Relaxed surfaces of ZrF4 (Cmcm)

Miller indices refer to the conventional cell with roughly a = 4.0 Å, b = 10.4 Å, c = 6.7 Å. A slab's termination, or an adsorbate's site, needn't be the most stable one. Unless it was free, the lattice is the bulk crystal's, which may come from another functional.

A (010) slab (24 F and 6 Zr atoms), relaxed in r2SCAN+rVV10 with the first 12 atoms held:
30
Lattice="4.1711 0 0 0 6.6917 0 0 0 29.5619" pbc="T T F"
F 2.086 1.673 12.27
F 0 5.019 12.521
F 2.086 3.735 13.699
F 2.086 6.302 13.699
F 0 1.673 14.242
Zr 2.086 1.673 14.168
F 0 5.019 15.32
Zr 2.086 5.019 15.394
F 2.086 0.389 15.863
F 2.086 2.956 15.863
F 0 1.673 17.041
F 2.086 5.019 17.292
F 0 1.673 7.491
F 0 3.753 8.917
F 0 6.284 8.917
Zr 0 1.673 9.368
F 2.086 1.673 9.469
F 2.086 5.019 10.479
Zr 0 5.019 10.622
F 0 0.386 11.078
F 0 2.96 11.078
F 0 3.732 18.484
F 0 6.306 18.484
Zr 0 1.673 18.94
F 2.086 1.673 19.083
F 2.086 5.019 20.093
Zr 0 5.019 20.194
F 0 0.407 20.645
F 0 2.939 20.645
F 0 5.019 22.071
